Relaxed structures from a DFT study of Rh on Si's site in SiC (P63mc)

They can include metastable forms and reference structures, such as a clean host or a free molecule. Learned potentials proposed many of the starting structures, and made any amorphous part.

A periodic cell (C200RhSi199, charge -1, net moment 2 μB), relaxed in HSE06:
400
Lattice="15.3638 0 0 -7.6819 13.3055 0 0 0 20.1123" pbc="T T T"
Si 0 0.001 0
Si 6.145 0 -0.001
Si 9.218 0 -0.001
Si -1.537 2.661 -0.001
Si 1.536 2.661 -0.001
Si 7.682 2.662 -0.001
Si 6.146 5.323 0
Si 9.217 5.323 0
Si -4.61 7.984 0
Si 4.609 7.984 0
Si 7.682 7.984 0
Si -6.146 10.645 0
Si -3.074 10.644 -0.001
Si 0 10.644 -0.001
Si 3.073 10.644 -0.001
Si 6.145 10.645 0.001
C 0 0.002 1.884
C 6.146 0 1.883
C 9.217 0 1.883
C 1.538 2.66 1.88
C 4.613 2.663 1.878
C 7.682 2.662 1.883
C 10.751 2.663 1.878
C 13.825 2.66 1.88
C 0 5.324 1.879
C 3.075 5.324 1.879
C 6.146 5.324 1.885
C 9.217 5.323 1.885
C 12.288 5.324 1.88
C -4.61 7.985 1.885
C -1.54 7.985 1.878
C 1.539 7.985 1.878
C 4.61 7.985 1.885
C 7.682 7.985 1.886
C -6.146 10.646 1.886
C -3.073 10.644 1.884
C 0 10.644 1.883
C 3.073 10.644 1.884
C 6.145 10.646 1.886
C -4.609 13.303 1.879
C 4.608 13.303 1.879
Si 0 1.777 2.518
Si 3.078 1.772 2.507
Si 6.146 1.775 2.514
Si 9.218 1.775 2.514
Si 12.285 1.772 2.507
Si -1.54 4.436 2.51
Si 1.539 4.436 2.509
Si 4.609 4.435 2.514
Si 7.682 4.436 2.515
Si 10.754 4.435 2.514
Si -3.073 7.096 2.514
Si 0 7.102 2.504
Si 3.072 7.096 2.514
Si 6.145 7.097 2.516
Si 9.218 7.097 2.516
Si -4.61 9.759 2.515
Si -1.537 9.757 2.513
Si 1.536 9.757 2.513
Si 4.609 9.759 2.515
Si 7.682 9.759 2.516
Si -6.146 12.422 2.516
Si -3.073 12.419 2.513
Si 0 12.418 2.514
Si 3.072 12.419 2.513
Si 6.146 12.422 2.516
C 0 1.781 4.404
C 3.086 1.769 4.383
C 6.148 1.773 4.403
C 9.215 1.773 4.403
C 12.277 1.769 4.383
C -1.544 4.439 4.391
C 1.544 4.439 4.39
C 4.611 4.436 4.405
C 7.682 4.436 4.406
C 10.752 4.435 4.405
C -3.074 7.098 4.404
C 0 7.108 4.382
C 3.074 7.098 4.404
C 6.146 7.098 4.406
C 9.217 7.098 4.406
C -4.611 9.76 4.406
C -1.537 9.758 4.403
C 1.537 9.758 4.403
C 4.61 9.76 4.406
C 7.682 9.76 4.407
C -6.147 12.423 4.407
C -3.071 12.417 4.403
C 0 12.417 4.404
C 3.07 12.417 4.403
C 6.146 12.423 4.407
Si 0 0.014 5.033
Si 3.075 0.005 5.024
Si 6.146 0 5.026
Si 9.217 0 5.026
Si 12.288 0.005 5.025
Si 1.547 2.668 5.024
Si 4.61 2.659 5.029
Si 7.682 2.66 5.028
Si 10.753 2.659 5.029
Si 13.816 2.667 5.024
Si -3.072 5.321 5.029
Si 0 5.322 5.001
Si 3.072 5.321 5.029
Si 6.145 5.322 5.029
Si 9.218 5.322 5.029
Si -4.609 7.985 5.028
Si -1.534 7.981 5.024
Si 1.533 7.981 5.024
Si 4.608 7.985 5.028
Si 7.682 7.986 5.029
Si -3.072 10.645 5.027
Si 0 10.643 5.026
Si 3.071 10.645 5.027
Si -6.146 10.65 5.029
Si 6.145 10.65 5.029
C 0.001 5.419 6.841
C -0.001 0.015 6.919
C 1.685 2.621 6.861
C 13.677 2.619 6.861
C 4.642 2.663 6.914
C 7.681 2.662 6.914
C 10.72 2.663 6.914
C 3.086 5.325 6.913
C 6.15 5.326 6.915
C 9.214 5.326 6.915
C 12.278 5.324 6.913
C -4.613 7.988 6.914
C -1.541 7.99 6.911
C 1.541 7.99 6.911
C 4.613 7.988 6.914
C 7.682 7.988 6.914
C -6.147 10.65 6.915
C -3.072 10.644 6.913
C 0 10.642 6.912
C 3.071 10.643 6.913
C 6.147 10.65 6.915
C -4.596 13.295 6.911
C -1.534 13.303 6.912
C 1.533 13.303 6.912
C 4.595 13.295 6.911
Si 1.554 0.896 7.545
Si 4.614 0.892 7.54
Si 7.681 0.887 7.54
Si 10.749 0.891 7.54
Si 13.809 0.895 7.545
Rh -0.001 3.538 7.529
Si 3.097 3.548 7.547
Si 6.155 3.549 7.543
Si 9.208 3.549 7.543
Si 12.266 3.547 7.547
Si -1.543 6.202 7.539
Si 1.543 6.202 7.539
Si 4.612 6.212 7.541
Si 7.682 6.214 7.542
Si 10.752 6.212 7.541
Si -3.074 8.871 7.541
Si 0 8.866 7.54
Si 3.073 8.871 7.541
Si 6.146 8.876 7.542
Si 9.217 8.876 7.542
Si -4.606 11.531 7.542
Si -1.535 11.53 7.54
Si 1.535 11.53 7.54
Si 4.605 11.531 7.542
Si 7.682 11.546 7.543
C 1.542 0.889 9.439
C 4.612 0.887 9.435
C 7.681 0.887 9.434
C 10.751 0.887 9.435
C 13.821 0.888 9.44
C 3.081 3.546 9.441
C 6.149 3.549 9.437
C 9.215 3.549 9.437
C 12.282 3.546 9.441
C -1.535 6.204 9.433
C 1.534 6.204 9.433
C 4.61 6.21 9.435
C 7.682 6.212 9.435
C 10.754 6.21 9.435
C -3.072 8.869 9.434
C 0 8.868 9.433
C 3.072 8.869 9.434
C 6.145 8.873 9.435
C 9.218 8.873 9.435
C -4.607 11.531 9.435
C -1.536 11.53 9.434
C 1.535 11.53 9.434
C 4.607 11.531 9.435
C 7.682 11.536 9.436
C -0.001 3.531 9.605
Si 0 0.01 10.053
Si 3.073 0.002 10.055
Si 6.145 0 10.054
Si 9.218 -0.001 10.054
Si 12.29 0.002 10.055
Si -1.538 2.664 10.077
Si 1.537 2.665 10.077
Si 4.609 2.662 10.057
Si 7.682 2.662 10.056
Si 10.753 2.662 10.058
Si -3.07 5.317 10.053
Si 0 5.305 10.069
Si 3.069 5.317 10.053
Si 6.145 5.323 10.055
Si 9.218 5.323 10.055
Si -4.609 7.983 10.054
Si -1.535 7.975 10.052
Si 1.535 7.975 10.052
Si 4.609 7.983 10.054
Si 7.682 7.985 10.054
Si -6.146 10.648 10.054
Si -3.073 10.643 10.054
Si 0 10.641 10.053
Si 3.072 10.643 10.054
Si 6.145 10.648 10.054
C 0 0.001 11.944
C 4.613 2.658 11.947
C 7.681 2.66 11.944
C 10.75 2.658 11.947
C -3.073 5.321 11.944
C 3.073 5.321 11.944
C 6.145 5.322 11.943
C 9.218 5.322 11.943
C -4.61 7.983 11.942
C -1.537 7.983 11.942
C 1.536 7.983 11.942
C 4.609 7.983 11.942
C 7.682 7.984 11.942
C -6.146 10.645 11.942
C -3.072 10.643 11.942
C 0 10.643 11.941
C 3.072 10.643 11.942
C 6.145 10.645 11.942
C -4.606 13.303 11.945
C -1.536 13.304 11.943
C 1.535 13.304 11.943
C 4.605 13.303 11.945
C 1.553 2.651 11.971
C 13.81 2.651 11.971
C 0 5.333 11.964
Si 0 1.777 12.575
Si 3.079 1.77 12.583
Si 6.146 1.773 12.571
Si 9.217 1.773 12.571
Si 12.284 1.77 12.583
Si -1.536 4.432 12.574
Si 1.535 4.432 12.574
Si 4.608 4.434 12.57
Si 7.682 4.434 12.569
Si 10.755 4.434 12.57
Si -3.072 7.094 12.569
Si 0 7.097 12.578
Si 3.071 7.094 12.569
Si 6.145 7.096 12.569
Si 9.218 7.096 12.569
Si -4.61 9.757 12.569
Si -1.537 9.755 12.568
Si 1.536 9.755 12.568
Si 4.609 9.757 12.569
Si 7.682 9.759 12.569
Si -6.146 12.421 12.569
Si -3.073 12.417 12.57
Si 0 12.416 12.569
Si 3.072 12.417 12.57
Si 6.145 12.421 12.569
C 0 1.773 14.469
C 3.079 1.77 14.474
C 6.147 1.773 14.464
C 9.216 1.772 14.464
C 12.284 1.77 14.474
C -1.538 4.435 14.469
C 1.537 4.435 14.469
C 4.609 4.434 14.464
C 7.682 4.434 14.463
C 10.754 4.434 14.464
C -3.073 7.096 14.463
C 0 7.1 14.47
C 3.072 7.096 14.463
C 6.145 7.096 14.462
C 9.218 7.096 14.462
C -4.61 9.757 14.462
C -1.537 9.757 14.462
C 1.536 9.757 14.462
C 4.609 9.757 14.462
C 7.682 9.758 14.462
C -6.145 12.419 14.464
C -3.072 12.417 14.463
C 0 12.417 14.462
C 3.071 12.417 14.463
C 6.144 12.419 14.464
Si 0 0 15.084
Si 6.146 -0.001 15.083
Si 9.217 -0.001 15.083
Si 1.538 2.66 15.085
Si 4.611 2.66 15.086
Si 7.682 2.66 15.083
Si 10.752 2.66 15.087
Si 13.825 2.66 15.085
Si -3.073 5.322 15.084
Si 0 5.322 15.084
Si 3.072 5.322 15.084
Si 6.145 5.322 15.082
Si 9.218 5.322 15.082
Si -4.609 7.983 15.082
Si -1.537 7.984 15.085
Si 1.536 7.984 15.085
Si 4.609 7.983 15.082
Si 7.682 7.983 15.082
Si -6.146 10.645 15.082
Si -3.073 10.644 15.082
Si 0 10.643 15.082
Si 3.072 10.644 15.082
Si 6.145 10.645 15.082
Si -4.608 13.304 15.086
Si 4.607 13.304 15.086
C 0 -0.001 16.971
C 6.146 -0.001 16.97
C 9.218 -0.001 16.97
C 1.537 2.66 16.971
C 4.611 2.662 16.972
C 7.682 2.661 16.97
C 10.752 2.662 16.972
C 13.826 2.66 16.971
C -3.074 5.323 16.97
C 0 5.322 16.971
C 3.074 5.323 16.97
C 6.146 5.323 16.969
C 9.217 5.323 16.969
C -4.61 7.984 16.969
C -1.538 7.984 16.97
C 1.537 7.984 16.97
C 4.61 7.984 16.969
C 7.682 7.984 16.969
C -6.146 10.644 16.969
C -3.073 10.644 16.969
C 0 10.644 16.969
C 3.072 10.644 16.969
C 6.145 10.644 16.969
C -4.609 13.303 16.972
C 4.608 13.303 16.972
Si 1.536 0.887 17.599
Si 4.609 0.887 17.599
Si 7.682 0.887 17.598
Si 10.754 0.887 17.599
Si 13.827 0.887 17.599
Si 0 3.548 17.598
Si 3.073 3.548 17.598
Si 6.146 3.549 17.599
Si 9.217 3.549 17.599
Si 12.29 3.548 17.599
Si -1.537 6.209 17.598
Si 1.536 6.209 17.598
Si 4.61 6.21 17.598
Si 7.682 6.21 17.598
Si 10.754 6.21 17.598
Si -3.074 8.87 17.598
Si 0 8.87 17.598
Si 3.073 8.87 17.598
Si 6.145 8.871 17.598
Si 9.218 8.871 17.598
Si -4.61 11.53 17.598
Si -1.537 11.531 17.598
Si 1.536 11.531 17.598
Si 4.609 11.53 17.598
Si 7.682 11.531 17.599
C 1.536 0.886 19.489
C 4.609 0.887 19.489
C 7.682 0.888 19.489
C 10.754 0.887 19.489
C 13.827 0.886 19.489
C 0 3.548 19.488
C 3.073 3.549 19.488
C 6.147 3.55 19.488
C 9.217 3.55 19.488
C 12.29 3.549 19.488
C -1.538 6.21 19.488
C 1.537 6.21 19.488
C 4.61 6.211 19.489
C 7.682 6.211 19.49
C 10.753 6.21 19.489
C -3.075 8.871 19.488
C 0 8.87 19.488
C 3.074 8.871 19.488
C 6.146 8.871 19.49
C 9.217 8.871 19.49
C -4.61 11.53 19.488
C -1.537 11.531 19.489
C 1.536 11.531 19.489
C 4.609 11.53 19.488
C 7.682 11.531 19.49
Si 4.61 2.662 20.109
Si 10.753 2.662 20.109
Si -3.074 5.323 20.11
Si 0 5.322 20.11
Si 3.074 5.323 20.11
Si -1.538 7.984 20.108
Si 1.538 7.984 20.108
Si -4.61 13.304 20.11
Si 4.609 13.304 20.11

A periodic cell (C200RhSi199, charge +1), relaxed in DD-r2SCAN (15.1% exact exchange):
400
Lattice="15.3472 0 0 -7.6736 13.291 0 0 0 20.0951" pbc="T T T"
Si 7.673 7.975 -0.002
C 3.069 -0.001 1.881
C 6.139 0 1.882
C 9.208 0 1.882
C 12.277 -0.001 1.881
C 1.535 2.658 1.88
C 4.605 2.659 1.881
C 7.673 2.659 1.883
C 10.741 2.659 1.881
C 13.811 2.658 1.88
C -0.001 5.318 1.88
C 3.071 5.318 1.881
C 6.139 5.317 1.883
C 9.207 5.317 1.883
C 12.275 5.318 1.881
C -4.605 7.975 1.883
C -1.537 7.976 1.881
C 1.536 7.976 1.881
C 4.604 7.975 1.883
C 7.673 7.975 1.884
C -6.14 10.633 1.883
C -3.07 10.633 1.883
C -0.001 10.634 1.882
C 3.069 10.633 1.883
C 6.138 10.633 1.883
C 7.673 13.289 1.881
Si -0.001 1.769 2.497
Si 3.073 1.77 2.499
Si 6.14 1.772 2.508
Si 9.206 1.772 2.508
Si 12.273 1.77 2.499
Si -1.539 4.433 2.497
Si 1.538 4.433 2.497
Si 4.605 4.431 2.508
Si 7.673 4.431 2.51
Si 10.741 4.431 2.508
Si -3.071 7.09 2.508
Si -0.001 7.094 2.499
Si 3.07 7.09 2.508
Si 6.139 7.089 2.51
Si 9.207 7.089 2.51
Si -4.605 9.747 2.51
Si -1.535 9.749 2.508
Si 1.534 9.749 2.508
Si 4.604 9.747 2.51
Si 7.673 9.747 2.51
Si -6.139 12.404 2.508
Si -3.069 12.405 2.508
Si -0.001 12.405 2.509
Si 3.068 12.405 2.508
Si 6.138 12.404 2.508
C -0.001 1.77 4.394
C 3.077 1.768 4.394
C 6.139 1.772 4.4
C 9.207 1.772 4.4
C 12.269 1.768 4.394
C -1.538 4.432 4.394
C 1.537 4.432 4.394
C 4.604 4.431 4.402
C 7.673 4.43 4.402
C 10.742 4.431 4.402
C -3.07 7.089 4.402
C -0.001 7.098 4.394
C 3.069 7.089 4.402
C 6.138 7.089 4.402
C 9.208 7.089 4.402
C -4.605 9.747 4.402
C -1.535 9.748 4.4
C 1.534 9.748 4.4
C 4.603 9.747 4.402
C 7.673 9.747 4.402
C -6.139 12.405 4.402
C -3.069 12.405 4.4
C -0.001 12.405 4.401
C 3.068 12.405 4.4
C 6.138 12.405 4.402
Si 6.139 0 5.021
Si 9.207 0 5.021
Si 1.539 2.656 4.977
Si 4.609 2.659 5.017
Si 7.673 2.659 5.02
Si 10.737 2.659 5.017
Si 13.807 2.656 4.977
Si 0 5.323 4.977
Si 3.073 5.319 5.019
Si 6.14 5.318 5.022
Si 9.206 5.318 5.022
Si 12.273 5.319 5.019
Si -1.539 7.979 5.017
Si 1.538 7.979 5.017
Si 4.605 7.976 5.022
Si 7.673 7.975 5.022
Si 10.741 7.976 5.022
Si -3.07 10.633 5.02
Si -0.001 10.634 5.021
Si 3.069 10.633 5.02
Si 6.138 10.631 5.022
Si 9.208 10.631 5.022
Si -4.603 13.286 5.017
Si 4.602 13.286 5.017
Si 7.673 13.286 5.019
C 6.139 0 6.906
C 9.207 0 6.906
C 1.609 2.616 6.876
C 13.737 2.615 6.875
C 4.614 2.655 6.904
C 7.673 2.656 6.905
C 10.732 2.655 6.904
C 3.075 5.32 6.909
C 6.14 5.317 6.907
C 9.206 5.317 6.907
C 12.271 5.32 6.909
C -0.001 5.403 6.875
C -4.606 7.976 6.907
C -1.537 7.986 6.904
C 1.536 7.986 6.904
C 4.605 7.976 6.907
C 7.673 7.975 6.907
C -6.139 10.631 6.907
C -3.068 10.634 6.905
C -0.001 10.634 6.906
C 3.067 10.634 6.905
C 6.138 10.631 6.907
C -4.597 13.285 6.904
C 4.595 13.285 6.904
C 7.673 13.284 6.909
Si 4.609 0.883 7.539
Si 7.673 0.885 7.537
Si 10.737 0.883 7.539
Rh -0.001 3.545 7.512
Si 6.146 3.548 7.539
Si 9.2 3.548 7.539
Si 4.614 6.209 7.538
Si 7.673 6.205 7.537
Si 10.732 6.209 7.538
Si -3.077 8.866 7.539
Si -0.001 8.868 7.539
Si 3.076 8.866 7.539
Si 6.14 8.86 7.537
Si 9.206 8.86 7.537
Si -4.604 11.511 7.539
Si -1.534 11.52 7.537
Si 1.533 11.52 7.537
Si 4.603 11.511 7.539
Si 7.673 11.508 7.538
Si 1.538 0.847 7.551
Si 13.808 0.847 7.551
Si 3.105 3.561 7.551
Si 12.241 3.561 7.551
Si -1.568 6.226 7.551
Si 1.567 6.226 7.551
C 1.537 0.88 9.431
C 4.605 0.886 9.427
C 7.673 0.886 9.426
C 10.742 0.886 9.427
C 13.809 0.88 9.431
C 3.076 3.546 9.431
C 6.14 3.545 9.427
C 9.206 3.545 9.427
C 12.27 3.546 9.431
C -1.54 6.209 9.431
C 1.539 6.209 9.431
C 4.605 6.204 9.427
C 7.673 6.203 9.427
C 10.741 6.204 9.427
C -3.072 8.863 9.427
C -0.001 8.862 9.427
C 3.071 8.863 9.427
C 6.139 8.861 9.427
C 9.207 8.861 9.427
C -4.604 11.517 9.427
C -1.535 11.519 9.426
C 1.534 11.519 9.426
C 4.603 11.517 9.427
C 7.673 11.518 9.427
C 0 3.545 9.502
Si 7.673 7.975 10.05
Si 6.14 -0.001 10.05
Si 9.206 -0.001 10.05
Si 1.561 2.643 10.061
Si 13.785 2.643 10.061
Si 4.613 2.656 10.053
Si 7.673 2.657 10.05
Si 10.733 2.656 10.053
Si -0.001 5.348 10.061
Si 3.075 5.32 10.057
Si 6.14 5.318 10.051
Si 9.206 5.318 10.051
Si 12.271 5.32 10.057
Si -4.606 7.977 10.051
Si -1.537 7.984 10.053
Si 1.536 7.984 10.053
Si 4.605 7.976 10.051
Si -6.139 10.631 10.051
Si -3.069 10.634 10.05
Si -0.001 10.636 10.05
Si 3.068 10.634 10.05
Si 6.138 10.631 10.051
Si -4.598 13.285 10.053
Si 4.597 13.285 10.053
Si 7.673 13.284 10.057
C -0.001 -0.001 11.934
C 3.07 -0.001 11.934
C 6.139 0 11.932
C 9.207 0 11.932
C 12.276 -0.001 11.934
C 1.536 2.658 11.937
C 4.605 2.658 11.934
C 7.673 2.659 11.932
C 10.741 2.658 11.933
C 13.81 2.658 11.937
C -3.071 5.317 11.934
C -0.001 5.319 11.937
C 3.07 5.317 11.934
C 6.139 5.317 11.932
C 9.207 5.317 11.932
C -4.605 7.975 11.932
C -1.536 7.977 11.934
C 1.535 7.977 11.934
C 4.604 7.975 11.932
C 7.673 7.975 11.932
C -6.139 10.633 11.932
C -3.07 10.633 11.932
C -0.001 10.634 11.932
C 3.069 10.633 11.932
C 6.138 10.633 11.932
Si -0.001 1.77 12.565
Si 3.075 1.769 12.566
Si 6.14 1.771 12.563
Si 9.206 1.771 12.563
Si 12.271 1.769 12.566
Si -1.538 4.432 12.565
Si 1.537 4.432 12.565
Si 4.606 4.431 12.564
Si 7.673 4.431 12.563
Si 10.74 4.431 12.564
Si -3.071 7.091 12.564
Si 0 7.096 12.566
Si 3.07 7.091 12.564
Si 6.139 7.089 12.562
Si 9.207 7.089 12.562
Si -4.605 9.747 12.563
Si -1.535 9.749 12.563
Si 1.534 9.749 12.563
Si 4.603 9.747 12.563
Si 7.673 9.747 12.562
Si -6.138 12.403 12.564
Si -3.068 12.404 12.563
Si -0.001 12.405 12.563
Si 3.067 12.404 12.563
Si 6.137 12.403 12.564
C -0.001 1.772 14.451
C 3.07 1.772 14.452
C 6.139 1.772 14.451
C 9.207 1.772 14.451
C 12.276 1.772 14.452
C -1.535 4.431 14.451
C 1.534 4.431 14.451
C 4.604 4.431 14.451
C 7.673 4.431 14.451
C 10.742 4.431 14.451
C -3.07 7.089 14.451
C -0.001 7.09 14.452
C 3.069 7.089 14.451
C 6.138 7.089 14.451
C 9.208 7.089 14.451
C -4.605 9.747 14.451
C -1.535 9.748 14.451
C 1.534 9.748 14.451
C 4.603 9.747 14.451
C 7.673 9.747 14.451
C -6.139 12.405 14.451
C -3.07 12.405 14.451
C -0.001 12.405 14.451
C 3.068 12.405 14.451
C 6.138 12.405 14.451
Si -0.001 -0.001 15.072
Si 3.069 -0.001 15.073
Si 6.139 0 15.073
Si 9.207 0 15.073
Si 12.277 -0.001 15.073
Si -1.536 2.658 15.072
Si 1.535 2.658 15.072
Si 4.605 2.659 15.073
Si 7.673 2.659 15.073
Si 10.741 2.659 15.073
Si -3.071 5.317 15.072
Si -0.001 5.317 15.072
Si 3.07 5.317 15.072
Si 6.139 5.317 15.072
Si 9.207 5.317 15.072
Si -4.605 7.975 15.072
Si -1.536 7.976 15.073
Si 1.535 7.976 15.073
Si 4.604 7.975 15.072
Si 7.673 7.975 15.072
Si -6.139 10.633 15.072
Si -3.07 10.633 15.073
Si -0.001 10.634 15.073
Si 3.069 10.633 15.073
Si 6.138 10.632 15.072
C -0.001 0 16.955
C 3.069 0 16.955
C 6.138 0 16.955
C 9.208 0 16.955
C 12.277 0 16.955
C -1.535 2.659 16.955
C 1.534 2.659 16.955
C 4.604 2.659 16.955
C 7.673 2.659 16.955
C 10.742 2.659 16.955
C -3.07 5.317 16.955
C -0.001 5.317 16.955
C 3.069 5.317 16.955
C 6.139 5.317 16.955
C 9.208 5.317 16.955
C -4.605 7.975 16.955
C -1.535 7.975 16.955
C 1.534 7.975 16.955
C 4.604 7.975 16.955
C 7.673 7.975 16.955
C -6.139 10.633 16.955
C -3.07 10.633 16.955
C -0.001 10.633 16.955
C 3.069 10.633 16.955
C 6.138 10.633 16.955
Si 1.534 0.886 17.582
Si 4.604 0.886 17.583
Si 7.673 0.886 17.583
Si 10.742 0.886 17.583
Si 13.812 0.886 17.582
Si -0.001 3.545 17.581
Si 3.07 3.545 17.582
Si 6.139 3.545 17.583
Si 9.207 3.545 17.583
Si 12.277 3.545 17.582
Si -1.536 6.203 17.582
Si 1.535 6.203 17.582
Si 4.604 6.203 17.583
Si 7.673 6.203 17.583
Si 10.742 6.203 17.583
Si -3.071 8.861 17.583
Si -0.001 8.862 17.583
Si 3.069 8.861 17.583
Si 6.139 8.861 17.583
Si 9.208 8.861 17.583
Si -4.605 11.519 17.583
Si -1.535 11.519 17.583
Si 1.534 11.519 17.583
Si 4.604 11.519 17.583
Si 7.673 11.518 17.583
C 1.534 0.886 19.472
C 4.604 0.886 19.473
C 7.673 0.887 19.473
C 10.742 0.886 19.473
C 13.812 0.886 19.472
C -0.001 3.545 19.472
C 3.069 3.545 19.472
C 6.139 3.545 19.473
C 9.207 3.545 19.473
C 12.277 3.545 19.472
C -1.536 6.203 19.472
C 1.535 6.203 19.472
C 4.604 6.203 19.473
C 7.673 6.203 19.474
C 10.742 6.203 19.473
C -3.071 8.861 19.473
C -0.001 8.861 19.473
C 3.069 8.861 19.473
C 6.138 8.861 19.474
C 9.208 8.861 19.474
C -4.605 11.519 19.473
C -1.535 11.519 19.473
C 1.534 11.519 19.473
C 4.604 11.519 19.473
C 7.673 11.518 19.473
Si -0.001 -0.001 20.09
Si 3.069 -0.001 20.09
Si 6.139 0 20.092
Si 9.207 0 20.092
Si 12.277 -0.001 20.09
Si -1.536 2.658 20.088
Si 1.535 2.658 20.088
Si 4.605 2.659 20.09
Si 7.673 2.659 20.092
Si 10.741 2.659 20.09
Si -3.071 5.318 20.09
Si -0.001 5.318 20.088
Si 3.07 5.318 20.09
Si 6.139 5.317 20.093
Si 9.207 5.317 20.093
Si -4.605 7.975 20.093
Si -1.536 7.976 20.09
Si 1.535 7.976 20.09
Si 4.604 7.975 20.093
Si -6.139 10.633 20.093
Si -3.07 10.633 20.092
Si -0.001 10.634 20.092
Si 3.069 10.633 20.092
Si 6.138 10.633 20.093
